Relaxed structures from a DFT study of these cases:
- WCl5 adsorbed on a full inhibitor layer of butanethiol (bound by BuSH → C4H9S* + ½ H2; 5.6 per nm²) on bare TiN(100)
- the reaction WCl5 → WCl4* + Cl* at a full inhibitor layer of butanethiol (bound by BuSH → C4H9S* + ½ H2; 5.6 per nm²) on bare TiN(100)
- the reaction [C4H9S]* + WCl5 → Cl* + [C4H9S]WCl4 at a full inhibitor layer of butanethiol (bound by BuSH → C4H9S* + ½ H2; 5.6 per nm²) on bare TiN(100)
- WCl5 adsorbed on a full inhibitor layer of butanethiol (bound by BuSH → C4H9S* + ½ H2; 5.6 per nm²), less one molecule per cell, on bare TiN(100)
- the reaction [C4H9S]* + WCl5 → Cl* + [C4H9S]WCl4 at a full inhibitor layer of butanethiol (bound by BuSH → C4H9S* + ½ H2; 5.6 per nm²), less one molecule per cell, on bare TiN(100)

They can include metastable forms and reference structures, such as a clean host or a free molecule. Learned potentials proposed many of the starting structures, and made any amorphous part.

A slab (C36Cl5H81N80S9Ti80W, net moment 2 μB), relaxed in r2SCAN+rVV10 with the first 80 atoms held:
292
Lattice="13.3585 0 0 0 13.3585 0 0 0 30" pbc="T T F"
N 0 0 6
N 6.679 0 6
Ti 4.676 0.668 6
Ti 11.355 0.668 6
N 2.672 1.336 6
N 9.351 1.336 6
Ti 0.668 2.004 6
Ti 7.347 2.004 6
N 5.343 2.672 6
N 12.023 2.672 6
Ti 3.34 3.34 6
Ti 10.019 3.34 6
N 1.336 4.008 6
N 8.015 4.008 6
Ti 6.011 4.676 6
Ti 12.691 4.676 6
N 4.008 5.343 6
N 10.687 5.343 6
Ti 2.004 6.011 6
Ti 8.683 6.011 6
N 0 6.679 6
N 6.679 6.679 6
Ti 4.676 7.347 6
Ti 11.355 7.347 6
N 2.672 8.015 6
N 9.351 8.015 6
Ti 0.668 8.683 6
Ti 7.347 8.683 6
N 5.343 9.351 6
N 12.023 9.351 6
Ti 3.34 10.019 6
Ti 10.019 10.019 6
N 1.336 10.687 6
N 8.015 10.687 6
Ti 6.011 11.355 6
Ti 12.691 11.355 6
N 4.008 12.023 6
N 10.687 12.023 6
Ti 2.004 12.691 6
Ti 8.683 12.691 6
Ti 0 0 8.112
Ti 6.679 0 8.112
N 4.676 0.668 8.112
N 11.355 0.668 8.112
Ti 2.672 1.336 8.112
Ti 9.351 1.336 8.112
N 0.668 2.004 8.112
N 7.347 2.004 8.112
Ti 5.343 2.672 8.112
Ti 12.023 2.672 8.112
N 3.34 3.34 8.112
N 10.019 3.34 8.112
Ti 1.336 4.008 8.112
Ti 8.015 4.008 8.112
N 6.011 4.676 8.112
N 12.691 4.676 8.112
Ti 4.008 5.343 8.112
Ti 10.687 5.343 8.112
N 2.004 6.011 8.112
N 8.683 6.011 8.112
Ti 0 6.679 8.112
Ti 6.679 6.679 8.112
N 4.676 7.347 8.112
N 11.355 7.347 8.112
Ti 2.672 8.015 8.112
Ti 9.351 8.015 8.112
N 0.668 8.683 8.112
N 7.347 8.683 8.112
Ti 5.343 9.351 8.112
Ti 12.023 9.351 8.112
N 3.34 10.019 8.112
N 10.019 10.019 8.112
Ti 1.336 10.687 8.112
Ti 8.015 10.687 8.112
N 6.011 11.355 8.112
N 12.691 11.355 8.112
Ti 4.008 12.023 8.112
Ti 10.687 12.023 8.112
N 2.004 12.691 8.112
N 8.683 12.691 8.112
Ti 4.67 0.663 10.232
Ti 11.374 0.673 10.236
Ti 7.361 2.002 10.218
Ti 3.328 3.323 10.238
N 1.34 4.011 10.246
Ti 6.013 4.656 10.237
Ti 12.705 4.663 10.226
N 10.687 5.334 10.24
Ti 1.989 6.036 10.207
Ti 8.669 6.02 10.201
Ti 4.671 7.357 10.223
Ti 11.346 7.358 10.214
Ti 0.695 8.693 10.226
Ti 7.321 8.668 10.238
Ti 3.325 10.012 10.229
Ti 10.023 10.027 10.215
Ti 6.019 11.362 10.219
Ti 12.677 11.35 10.238
Ti 2.019 12.7 10.234
Ti 8.675 12.694 10.244
N 6.678 0.005 10.27
N 2.668 1.338 10.262
N 9.364 1.324 10.286
Ti 0.66 2.004 10.254
N 5.343 2.66 10.278
N 12.025 2.673 10.269
Ti 10.021 3.311 10.258
N 8.019 4.008 10.269
N 4.004 5.34 10.257
N 6.668 6.665 10.266
N 13.347 6.688 10.261
N 2.676 8.019 10.25
N 9.337 8.024 10.25
N 12.028 9.345 10.264
N 5.332 9.357 10.282
N 1.329 10.7 10.267
N 8.016 10.674 10.268
N 4.011 12.016 10.267
N 10.68 12.031 10.265
N 0.008 13.35 10.282
N 7.41 2.037 12.227
Ti 10.685 5.335 12.226
N 1.986 6.048 12.232
N 8.732 6.036 12.219
N 11.265 7.318 12.242
N 6.079 11.367 12.225
N 4.638 0.635 12.298
N 11.414 0.68 12.274
N 3.354 3.349 12.343
Ti 1.329 4.035 12.319
N 5.944 4.628 12.292
N 12.678 4.705 12.338
Ti 4 5.339 12.262
N 4.701 7.341 12.294
N 7.26 8.635 12.286
N 0.733 8.724 12.261
N 3.283 10.008 12.278
N 10.071 10.043 12.251
N 12.602 11.313 12.266
N 2.061 12.707 12.269
N 8.61 12.652 12.293
Ti 6.686 0.025 12.417
Ti 9.379 1.308 12.401
Ti 2.654 1.367 12.38
N 0.669 2.007 12.352
Ti 5.35 2.64 12.371
Ti 12.052 2.683 12.405
N 10.018 3.336 12.425
Ti 8.011 4.013 12.381
Ti 6.695 6.642 12.38
Ti 13.353 6.696 12.363
Ti 9.332 8.028 12.357
Ti 12.018 9.32 12.356
Ti 5.307 9.358 12.378
Ti 1.333 10.707 12.392
Ti 8.023 10.651 12.361
Ti 4.042 12.025 12.398
Ti 10.671 12.037 12.399
Ti 0.008 13.322 12.39
Ti 2.679 8.009 12.503
S 12.883 7.981 14.429
S 6.506 1.438 14.535
S 7.641 5.461 14.478
S 8.941 9.311 14.478
S 4.975 11.1 14.509
S 0.779 11.986 14.494
Cl 1.497 4.738 14.646
S 10.223 13.297 14.558
S 3.473 7.616 14.745
Cl 2.486 1.482 14.865
H 10.723 7.029 14.967
S 12.398 2.624 15.065
H 6.762 8.477 15.131
H 11.963 11.065 15.053
H 8.043 12.399 15.127
H 5.791 4.225 15.458
C 11.684 7.128 15.488
H 2.941 10.286 15.475
H 4.598 0.44 15.604
H 10.062 2.765 15.563
C 7.746 8.546 15.612
C 12.917 11.188 15.581
C 9.004 12.477 15.649
H 12.09 6.132 15.688
H 3.162 12.008 15.728
C 6.395 5.084 15.758
H 5.735 5.956 15.808
H 8.098 7.527 15.78
H 13.302 10.19 15.797
C 3.67 11.041 15.772
H 9.373 11.46 15.795
C 5.613 0.671 15.922
H 1.535 6.979 16.016
C 10.95 3.059 16.13
H 6.118 13.08 16.108
C 2.342 7.692 16.185
H 1.893 8.688 16.23
W 1.078 2.995 16.27
H 10.959 4.144 16.255
H 11.108 8.894 16.559
H 12.361 12.981 16.621
H 8.445 0.826 16.824
C 11.523 7.906 16.785
H 7.13 10.243 16.765
H 5.138 2.503 16.915
C 7.666 9.304 16.921
C 12.759 11.991 16.86
C 8.874 13.192 16.986
H 7.565 3.872 17.1
C 7.084 4.856 17.102
H 11.107 1.253 17.207
C 5.593 1.544 17.164
Cl 3.071 3.854 17.155
H 7.893 5.586 17.216
H 12.517 8.067 17.222
H 8.68 9.565 17.243
C 4.18 10.799 17.178
H 3.529 6.354 17.341
H 4.624 9.804 17.252
H 0.391 12.16 17.288
C 11.063 2.313 17.448
H 9.659 7.008 17.358
H 4.976 11.513 17.408
H 9.874 13.344 17.389
H 6.616 1.75 17.498
C 3.087 7.345 17.461
H 10.877 11.142 17.501
Cl 0.001 4.632 17.586
H 3.913 8.042 17.622
H 6.008 8.161 17.669
H 7.071 12.209 17.669
C 10.652 7.177 17.792
H 3.788 0.668 17.917
Cl 1.02 1.353 17.886
H 12.016 2.55 17.913
H 2.224 10.292 17.915
C 11.887 11.298 17.9
H 8.978 2.504 18.048
H 11.087 6.192 17.968
C 6.995 8.484 18.015
C 8.08 12.419 18.035
H 12.29 10.301 18.103
H 2.642 11.984 18.088
H 5.344 4.231 18.203
H 5.612 5.953 18.207
H 7.57 7.566 18.176
C 3.044 10.969 18.184
H 8.554 11.447 18.184
C 4.796 0.883 18.286
C 6.123 4.989 18.278
C 9.978 2.583 18.487
H 1.302 6.725 18.482
H 5.253 13.276 18.527
H 9.803 4.747 18.578
C 2.184 7.335 18.692
H 1.828 8.35 18.903
H 10.111 8.922 18.97
H 11.444 13.097 19.04
C 10.528 7.921 19.114
H 10.044 1.778 19.224
C 10.124 3.917 19.207
H 6.303 10.162 19.204
C 11.823 12.085 19.203
H 7.582 0.771 19.288
C 6.871 9.239 19.331
H 4.139 2.637 19.378
C 7.997 13.125 19.381
H 11.163 4.093 19.494
C 4.699 1.718 19.555
C 6.805 4.874 19.632
H 11.508 8.038 19.584
C 3.467 10.718 19.623
H 12.819 12.185 19.642
H 7.281 3.898 19.749
H 3.18 5.722 19.728
H 7.855 9.507 19.722
H 7.582 5.634 19.756
H 9.884 7.386 19.815
H 3.848 9.703 19.752
H 8.984 13.215 19.837
H 5.689 1.991 19.93
C 2.91 6.766 19.905
H 4.258 11.411 19.924
H 11.177 11.595 19.935
H 9.514 3.942 20.11
H 3.832 7.319 20.112
H 6.366 8.636 20.088
H 7.362 12.566 20.072
H 4.186 1.165 20.345
H 2.631 10.851 20.311
H 6.083 4.992 20.442
H 2.289 6.806 20.801

A slab (C36Cl5H81N80S9Ti80W, net moment 1.9 μB), relaxed in r2SCAN+rVV10 with the first 80 atoms held:
292
Lattice="13.3585 0 0 0 13.3585 0 0 0 30" pbc="T T F"
N 0 0 6
N 6.679 0 6
Ti 4.676 0.668 6
Ti 11.355 0.668 6
N 2.672 1.336 6
N 9.351 1.336 6
Ti 0.668 2.004 6
Ti 7.347 2.004 6
N 5.343 2.672 6
N 12.023 2.672 6
Ti 3.34 3.34 6
Ti 10.019 3.34 6
N 1.336 4.008 6
N 8.015 4.008 6
Ti 6.011 4.676 6
Ti 12.691 4.676 6
N 4.008 5.343 6
N 10.687 5.343 6
Ti 2.004 6.011 6
Ti 8.683 6.011 6
N 0 6.679 6
N 6.679 6.679 6
Ti 4.676 7.347 6
Ti 11.355 7.347 6
N 2.672 8.015 6
N 9.351 8.015 6
Ti 0.668 8.683 6
Ti 7.347 8.683 6
N 5.343 9.351 6
N 12.023 9.351 6
Ti 3.34 10.019 6
Ti 10.019 10.019 6
N 1.336 10.687 6
N 8.015 10.687 6
Ti 6.011 11.355 6
Ti 12.691 11.355 6
N 4.008 12.023 6
N 10.687 12.023 6
Ti 2.004 12.691 6
Ti 8.683 12.691 6
Ti 0 0 8.112
Ti 6.679 0 8.112
N 4.676 0.668 8.112
N 11.355 0.668 8.112
Ti 2.672 1.336 8.112
Ti 9.351 1.336 8.112
N 0.668 2.004 8.112
N 7.347 2.004 8.112
Ti 5.343 2.672 8.112
Ti 12.023 2.672 8.112
N 3.34 3.34 8.112
N 10.019 3.34 8.112
Ti 1.336 4.008 8.112
Ti 8.015 4.008 8.112
N 6.011 4.676 8.112
N 12.691 4.676 8.112
Ti 4.008 5.343 8.112
Ti 10.687 5.343 8.112
N 2.004 6.011 8.112
N 8.683 6.011 8.112
Ti 0 6.679 8.112
Ti 6.679 6.679 8.112
N 4.676 7.347 8.112
N 11.355 7.347 8.112
Ti 2.672 8.015 8.112
Ti 9.351 8.015 8.112
N 0.668 8.683 8.112
N 7.347 8.683 8.112
Ti 5.343 9.351 8.112
Ti 12.023 9.351 8.112
N 3.34 10.019 8.112
N 10.019 10.019 8.112
Ti 1.336 10.687 8.112
Ti 8.015 10.687 8.112
N 6.011 11.355 8.112
N 12.691 11.355 8.112
Ti 4.008 12.023 8.112
Ti 10.687 12.023 8.112
N 2.004 12.691 8.112
N 8.683 12.691 8.112
Ti 4.696 0.657 10.225
Ti 11.348 0.663 10.24
N 2.678 1.334 10.231
Ti 0.652 2.004 10.185
Ti 7.367 2.013 10.243
Ti 10.014 3.34 10.241
Ti 3.346 3.359 10.235
Ti 5.999 4.653 10.234
Ti 12.679 4.688 10.235
Ti 1.979 5.999 10.238
Ti 8.695 6.008 10.227
N 6.674 6.679 10.238
Ti 4.66 7.356 10.213
Ti 11.337 7.351 10.232
Ti 0.678 8.694 10.226
Ti 7.343 8.703 10.221
Ti 3.333 10.008 10.221
Ti 10.032 10.031 10.228
Ti 12.664 11.345 10.23
Ti 6.033 11.364 10.223
Ti 2.009 12.66 10.194
N 6.696 0.008 10.281
N 9.359 1.339 10.276
N 5.345 2.662 10.274
N 12.022 2.673 10.283
N 1.329 4.003 10.267
N 8.011 4.015 10.255
N 10.683 5.342 10.261
N 3.996 5.35 10.271
N 13.344 6.69 10.276
N 2.665 8.001 10.265
N 9.341 8.021 10.261
N 12.025 9.342 10.281
N 5.339 9.362 10.256
N 1.33 10.683 10.262
N 8.028 10.691 10.282
N 4.021 12.009 10.269
N 10.687 12.031 10.259
Ti 8.706 12.691 10.267
N -0.001 13.341 10.267
N 4.603 0.618 12.248
Ti 2.676 1.34 12.222
N 0.687 1.938 12.154
Ti 6.667 6.697 12.225
N 4.722 7.389 12.238
N 0.724 8.712 12.246
N 10.063 10.029 12.234
N 2.052 12.705 12.188
N 11.393 0.688 12.328
N 7.401 2.037 12.266
N 10.028 3.352 12.295
N 12.682 4.71 12.304
N 1.91 5.973 12.288
N 8.672 6.037 12.347
N 11.281 7.332 12.285
N 7.267 8.665 12.26
N 3.288 9.984 12.292
N 12.677 11.333 12.296
N 6.076 11.393 12.252
Ti 0.017 13.31 12.33
Ti 6.682 0.029 12.395
Ti 9.39 1.392 12.394
Ti 5.348 2.64 12.385
Ti 12.094 2.671 12.376
N 3.344 3.335 12.397
Ti 1.31 4.002 12.391
Ti 7.959 4.049 12.359
N 5.973 4.68 12.353
Ti 3.988 5.337 12.371
Ti 10.666 5.313 12.362
Ti 13.324 6.708 12.379
Ti 2.689 7.988 12.367
Ti 9.344 8.001 12.378
Ti 12.037 9.35 12.422
Ti 5.338 9.378 12.388
Ti 8.037 10.645 12.384
Ti 1.353 10.701 12.426
Ti 4.016 11.979 12.363
N 8.688 12.692 12.419
Ti 10.679 12.034 12.533
S 6.027 1.387 14.489
S 0.569 2.749 14.47
S 3.573 6.744 14.465
S 13.003 8.235 14.538
S 8.943 9.185 14.495
S 1.422 12.02 14.543
S 5.118 10.621 14.55
Cl 10.955 4.885 14.843
S 11.056 11.929 14.811
H 3.646 1.463 14.901
Cl 9.611 1.733 14.882
S 7.651 4.491 14.915
H 5.27 4.642 14.957
H 4.278 13.161 14.973
H 1.361 6.015 15.053
H 6.784 8.287 15.138
C 4.467 0.837 15.271
H 3.067 9.685 15.401
H 10.887 7.629 15.549
C 2.313 6.074 15.59
C 7.765 8.373 15.624
H 8.908 12.775 15.556
C 6.01 4.434 15.733
H 2.62 5.057 15.843
H 8.143 7.366 15.825
C 4.074 9.811 15.811
C 11.903 7.766 15.922
H 13.133 10.893 15.854
H 4.483 8.808 15.955
H 9.209 11.101 16.031
C 9.653 12.091 15.964
H 5.903 3.402 16.061
C 0.75 11.318 16.075
C 0.41 3.372 16.163
H 0.403 4.459 16.194
H 12.251 6.794 16.274
W 9.352 3.759 16.37
H 1.41 10.5 16.371
H 12.789 3.033 16.488
H 5.619 6.387 16.546
H 1.753 7.905 16.545
H 1.667 1.732 16.738
H 11.481 9.721 16.705
H 7.24 10.169 16.68
C 4.536 0.921 16.788
C 2.193 6.946 16.835
H 2.438 3.288 16.922
C 5.9 5.393 16.906
C 7.683 9.192 16.909
H 13.305 13.149 16.861
H 3.595 11.558 16.976
H 5.761 12.53 16.992
H 6.634 0.674 17.056
H 4.553 1.968 17.11
C 1.484 2.763 17.057
C 11.94 8.788 17.051
C 4.068 10.581 17.124
H 10.691 0.137 17.22
H 3.598 0.504 17.176
H 3.199 7.162 17.207
C 0.644 12.362 17.176
H 12.981 9.022 17.298
H 8.703 9.391 17.258
C 10.164 12.543 17.319
H 1.616 12.847 17.333
C 5.719 0.187 17.391
H 6.871 5.489 17.393
H 5.101 10.777 17.421
H 3.899 4.843 17.517
H 0.373 6.073 17.609
Cl 10.931 2.668 17.72
Cl 9.427 5.633 17.693
H 5.875 8.361 17.722
H 10.895 11.813 17.675
Cl 7.758 2.788 17.776
C 4.903 4.894 17.948
H 8.351 0.093 17.986
C 1.384 6.307 17.958
H 10.187 8.048 18.035
C 6.912 8.519 18.033
H 2.357 9.583 17.98
H 5.177 3.87 18.219
H 1.844 5.349 18.216
H 7.332 7.526 18.215
C 11.222 8.274 18.296
C 3.381 9.838 18.264
H 12.584 11.212 18.284
C 9.04 12.681 18.335
H 3.889 8.883 18.427
H 8.471 11.744 18.38
C 1.082 2.759 18.531
C 0.163 11.73 18.477
H 11.663 7.316 18.593
H 0.268 2.043 18.664
H 0.665 3.731 18.811
H 0.869 10.954 18.787
C 5.658 0.182 18.909
H 4.634 6.791 18.981
H 0.816 8.129 18.999
H 2.671 1.434 19.19
C 4.891 5.752 19.205
C 1.296 7.17 19.209
H 10.738 10.173 19.233
H 6.567 10.342 19.165
H 12.58 0.122 19.334
H 5.709 1.202 19.299
C 6.955 9.332 19.319
H 6.484 12.98 19.347
H 4.725 13.098 19.264
C 2.245 2.407 19.448
H 3.05 3.142 19.364
H 2.899 11.604 19.431
C 11.236 9.231 19.478
H 2.287 7.377 19.618
C 3.372 10.628 19.564
C 13.325 12.729 19.605
H 10.063 0.654 19.696
H 5.876 5.751 19.677
H 7.982 9.43 19.681
C 9.543 13.053 19.723
H 12.253 9.467 19.8
H 0.898 13.249 19.842
H 4.167 5.382 19.933
H 4.386 10.8 19.928
H 0.711 6.672 19.985
H 6.365 8.862 20.109
H 10.238 12.304 20.111
H 10.711 8.794 20.33
H 2.821 10.097 20.344
H 8.718 13.145 20.433
H 1.933 2.367 20.493
H 12.979 12.234 20.515

A slab (C32ClH72N80S8Ti80), relaxed in r2SCAN+rVV10 with the first 80 atoms held:
273
Lattice="13.3585 0 0 0 13.3585 0 0 0 30" pbc="T T F"
N 0 0 6
N 6.679 0 6
Ti 4.676 0.668 6
Ti 11.355 0.668 6
N 2.672 1.336 6
N 9.351 1.336 6
Ti 0.668 2.004 6
Ti 7.347 2.004 6
N 5.343 2.672 6
N 12.023 2.672 6
Ti 3.34 3.34 6
Ti 10.019 3.34 6
N 1.336 4.008 6
N 8.015 4.008 6
Ti 6.011 4.676 6
Ti 12.691 4.676 6
N 4.008 5.343 6
N 10.687 5.343 6
Ti 2.004 6.011 6
Ti 8.683 6.011 6
N 0 6.679 6
N 6.679 6.679 6
Ti 4.676 7.347 6
Ti 11.355 7.347 6
N 2.672 8.015 6
N 9.351 8.015 6
Ti 0.668 8.683 6
Ti 7.347 8.683 6
N 5.343 9.351 6
N 12.023 9.351 6
Ti 3.34 10.019 6
Ti 10.019 10.019 6
N 1.336 10.687 6
N 8.015 10.687 6
Ti 6.011 11.355 6
Ti 12.691 11.355 6
N 4.008 12.023 6
N 10.687 12.023 6
Ti 2.004 12.691 6
Ti 8.683 12.691 6
Ti 0 0 8.112
Ti 6.679 0 8.112
N 4.676 0.668 8.112
N 11.355 0.668 8.112
Ti 2.672 1.336 8.112
Ti 9.351 1.336 8.112
N 0.668 2.004 8.112
N 7.347 2.004 8.112
Ti 5.343 2.672 8.112
Ti 12.023 2.672 8.112
N 3.34 3.34 8.112
N 10.019 3.34 8.112
Ti 1.336 4.008 8.112
Ti 8.015 4.008 8.112
N 6.011 4.676 8.112
N 12.691 4.676 8.112
Ti 4.008 5.343 8.112
Ti 10.687 5.343 8.112
N 2.004 6.011 8.112
N 8.683 6.011 8.112
Ti 0 6.679 8.112
Ti 6.679 6.679 8.112
N 4.676 7.347 8.112
N 11.355 7.347 8.112
Ti 2.672 8.015 8.112
Ti 9.351 8.015 8.112
N 0.668 8.683 8.112
N 7.347 8.683 8.112
Ti 5.343 9.351 8.112
Ti 12.023 9.351 8.112
N 3.34 10.019 8.112
N 10.019 10.019 8.112
Ti 1.336 10.687 8.112
Ti 8.015 10.687 8.112
N 6.011 11.355 8.112
N 12.691 11.355 8.112
Ti 4.008 12.023 8.112
Ti 10.687 12.023 8.112
N 2.004 12.691 8.112
N 8.683 12.691 8.112
N 6.691 0.003 10.237
Ti 4.695 0.693 10.223
Ti 11.376 0.673 10.227
N 2.682 1.341 10.234
Ti 0.663 2.002 10.213
Ti 7.354 2.019 10.243
Ti 10.041 3.323 10.236
Ti 3.352 3.359 10.243
Ti 5.984 4.643 10.24
Ti 12.661 4.694 10.245
Ti 8.697 6.017 10.214
N 6.668 6.672 10.24
Ti 11.332 7.342 10.237
Ti 4.65 7.356 10.21
Ti 0.675 8.689 10.227
Ti 7.335 8.699 10.21
Ti 3.326 10.01 10.23
Ti 10.034 10.02 10.226
Ti 6.016 11.346 10.204
Ti 12.68 11.351 10.234
Ti 2.026 12.675 10.207
Ti 8.699 12.68 10.223
N 9.359 1.329 10.274
N 5.347 2.672 10.267
N 12.034 2.677 10.271
N 1.323 4.006 10.284
N 8.017 4.011 10.26
N 10.673 5.339 10.275
N 3.992 5.351 10.285
Ti 1.979 6 10.251
N 13.341 6.688 10.279
N 2.662 8.003 10.27
N 9.338 8.025 10.261
N 12.025 9.343 10.273
N 5.33 9.357 10.256
N 1.331 10.692 10.265
N 8.025 10.681 10.259
N 4.023 12.02 10.261
N 10.691 12.031 10.268
N 0.016 13.345 10.268
Ti 6.695 0.014 12.228
Ti 2.718 1.337 12.231
N 0.723 1.945 12.22
Ti 6.659 6.689 12.215
N 4.713 7.388 12.234
N 0.724 8.718 12.247
N 6.079 11.375 12.227
N 2.098 12.711 12.23
N 4.695 0.65 12.335
N 11.444 0.686 12.27
N 10.034 3.29 12.318
Ti 8.023 4.002 12.276
N 12.643 4.734 12.328
N 1.912 5.983 12.318
N 8.628 6.048 12.274
N 11.263 7.33 12.296
N 7.266 8.666 12.254
N 3.28 9.993 12.301
N 10.074 10.055 12.273
N 12.632 11.329 12.298
N 8.632 12.649 12.261
Ti 9.387 1.322 12.383
N 7.383 1.998 12.376
Ti 12.066 2.668 12.403
N 3.32 3.353 12.365
Ti 1.282 4.001 12.368
N 6.01 4.691 12.38
Ti 3.981 5.349 12.404
Ti 10.635 5.335 12.435
Ti 13.313 6.711 12.39
Ti 2.685 7.983 12.379
Ti 9.33 8.034 12.367
Ti 12.034 9.348 12.378
Ti 5.322 9.398 12.364
Ti 8.029 10.643 12.355
Ti 1.345 10.714 12.375
Ti 4.042 11.997 12.362
Ti 10.674 12.06 12.378
Ti 0.042 13.327 12.381
Ti 5.354 2.685 12.51
H 2.968 1.866 14.445
S 10.145 0.131 14.521
S 0.047 2.797 14.548
S 3.654 6.755 14.521
S 12.987 8.179 14.525
S 8.879 9.301 14.516
S 4.97 10.847 14.511
S 0.968 12.163 14.486
Cl 9.876 5.059 14.711
S 5.238 2.579 14.886
H 6.736 8.241 14.861
H 7.853 12.772 14.852
H 3.973 0.535 15.098
H 12.122 11.425 15.126
C 3.729 1.596 15.201
H 1.508 5.885 15.207
H 10.814 7.45 15.241
H 2.805 10.023 15.194
C 7.639 8.374 15.473
C 8.734 12.885 15.499
C 2.465 6.061 15.713
H 8.065 7.382 15.662
C 11.77 7.594 15.742
C 3.753 10.219 15.708
C 13.061 11.603 15.66
H 12.552 4.689 15.781
H 11.51 3.286 15.893
C 12.552 3.609 15.938
H 8.987 11.881 15.853
H 2.864 5.094 16.031
H 12.1 6.612 16.086
H 4.133 9.259 16.065
H 0.036 10.642 16.058
H 12.531 0.213 16.318
H 8.152 1.443 16.292
C 3.085 1.894 16.545
H 1.882 7.95 16.549
H 3.14 12.127 16.479
H 2.158 1.308 16.599
H 2.78 2.945 16.555
H 11.176 9.481 16.572
H 6.754 10.002 16.555
C 8.432 0.452 16.667
C 7.278 9.066 16.779
C 12.871 12.631 16.763
C 2.287 6.996 16.903
C 11.611 8.538 16.92
C 3.558 11.19 16.862
H 6.385 13.244 16.986
H 5.535 7.851 17.106
H 0.481 12.837 17.235
H 9.345 0.584 17.259
C 13.155 3.25 17.286
H 3.269 7.21 17.342
H 12.593 8.778 17.347
H 8.195 9.339 17.313
H 4.535 11.434 17.297
H 10.91 11.974 17.348
H 13.253 2.162 17.371
H 0.809 3.655 17.364
H 0.392 6.207 17.529
H 9.768 7.629 17.545
H 1.658 10.422 17.512
H 4.907 2.138 17.644
C 7.322 13.26 17.555
C 6.417 8.176 17.669
H 4.2 0.542 17.79
C 3.957 1.609 17.756
H 7.545 12.217 17.812
C 11.88 12.168 17.823
H 6.972 7.263 17.909
C 2.644 10.626 17.944
C 1.372 6.413 17.972
C 10.721 7.925 17.996
H 12.212 11.211 18.239
H 12.132 4.849 18.303
H 1.769 5.445 18.296
H 3.033 9.658 18.279
H 11.304 3.312 18.376
C 12.297 3.774 18.434
H 11.181 6.998 18.358
H 11.385 0.792 18.552
H 6.965 1.768 18.598
H 5.431 9.789 18.732
C 7.156 0.718 18.829
H 10.005 9.795 18.834
H 2.112 12.535 18.824
H 0.808 8.298 18.891
C 11.718 13.186 18.943
C 5.995 8.879 18.952
C 3.278 2.033 19.05
H 3.098 3.112 19.057
C 2.505 11.564 19.134
H 2.308 1.543 19.17
C 1.208 7.324 19.181
C 10.477 8.867 19.167
H 6.326 0.353 19.438
H 8.064 0.673 19.437
H 6.867 9.168 19.543
H 12.669 13.349 19.457
H 5.367 8.239 19.575
H 3.475 11.742 19.608
H 2.169 7.499 19.673
H 11.417 9.136 19.656
H 10.989 12.856 19.687
C 12.919 3.51 19.798
H 3.886 1.791 19.924
H 0.532 4.001 19.887
H 0.529 6.888 19.917
H 9.828 8.412 19.918
H 1.832 11.157 19.892
H 13.076 2.44 19.955
H 12.283 3.876 20.606
